Relaxed structures: Ag(001) on Ta2C(01−11) (anti-CdI2 structure)

The metal film is strained to fit the substrate, and the learned potential PET-MAD placed it. DFT then relaxed the substrate's upper half and the film's two nearest planes, with the rest of the film rigid.

The substrate's slab alone (16 C and 32 Ta atoms), relaxed in r2SCAN+rVV10:
48
Lattice="1.5514 5.6171 0 -10.8599 5.6171 0 0 0 26.7381" pbc="T T F"
C -3.103 2.546 5.5
C 0 2.546 5.5
C -7.757 8.163 5.5
C -4.654 8.163 5.5
Ta -1.551 1.054 5.564
Ta -9.308 6.671 5.564
Ta -6.205 6.671 5.564
Ta -3.102 6.671 5.564
Ta -7.757 4.025 5.847
Ta -4.654 4.025 5.847
Ta -1.551 4.025 5.847
Ta -9.308 9.642 5.847
Ta -3.103 2.325 7.819
Ta 0 2.325 7.819
Ta -7.757 7.942 7.819
Ta -4.654 7.942 7.819
C -4.654 3.856 7.987
C -1.551 3.856 7.987
C -9.309 9.473 7.987
C -6.206 9.473 7.987
Ta -9.309 5.385 8.175
Ta -6.206 5.385 8.175
Ta -3.103 5.385 8.175
Ta 0 5.385 8.175
Ta -4.654 3.613 10.16
Ta -1.551 3.613 10.16
Ta -9.309 9.23 10.16
Ta -6.206 9.23 10.16
C -9.309 5.142 10.347
C -6.206 5.142 10.347
C -3.103 5.142 10.347
C 0 5.142 10.347
Ta 0 1.056 10.515
Ta -7.757 6.674 10.515
Ta -4.654 6.674 10.515
Ta -1.551 6.674 10.515
Ta -9.308 4.973 12.488
Ta -6.205 4.973 12.488
Ta -3.103 4.973 12.488
Ta 0 4.973 12.488
C 0 0.836 12.835
Ta -1.551 2.327 12.77
C -7.757 6.453 12.835
C -4.654 6.453 12.835
C -1.551 6.453 12.835
Ta -9.309 7.945 12.77
Ta -6.206 7.945 12.77
Ta -3.103 7.945 12.77

The strained film alone (32 Ag atoms), relaxed in r2SCAN+rVV10:
32
Lattice="1.5514 5.6171 0 -10.8599 5.6171 0 0 0 26.7381" pbc="T T F"
Ag -1.656 1.139 15.197
Ag -0.881 3.948 15.197
Ag -3.79 4.65 15.197
Ag -6.699 5.352 15.197
Ag -9.608 6.054 15.197
Ag -3.014 7.458 15.197
Ag -5.923 8.16 15.197
Ag -8.832 8.863 15.197
Ag 0.187 2.193 17.14
Ag -2.723 2.895 17.139
Ag -5.631 3.597 17.139
Ag 0.962 5.002 17.14
Ag -1.947 5.704 17.139
Ag -4.856 6.406 17.141
Ag -7.765 7.108 17.139
Ag -6.989 9.916 17.139
Ag -1.653 1.143 19.117
Ag -0.877 3.952 19.117
Ag -3.786 4.654 19.117
Ag -6.695 5.356 19.117
Ag -9.604 6.058 19.117
Ag -3.01 7.462 19.117
Ag -5.919 8.164 19.117
Ag -8.828 8.867 19.117
Ag 0.19 2.196 21.154
Ag -2.719 2.898 21.154
Ag -5.628 3.601 21.154
Ag 0.966 5.005 21.154
Ag -1.943 5.707 21.154
Ag -4.852 6.409 21.154
Ag -7.761 7.111 21.154
Ag -6.986 9.92 21.154
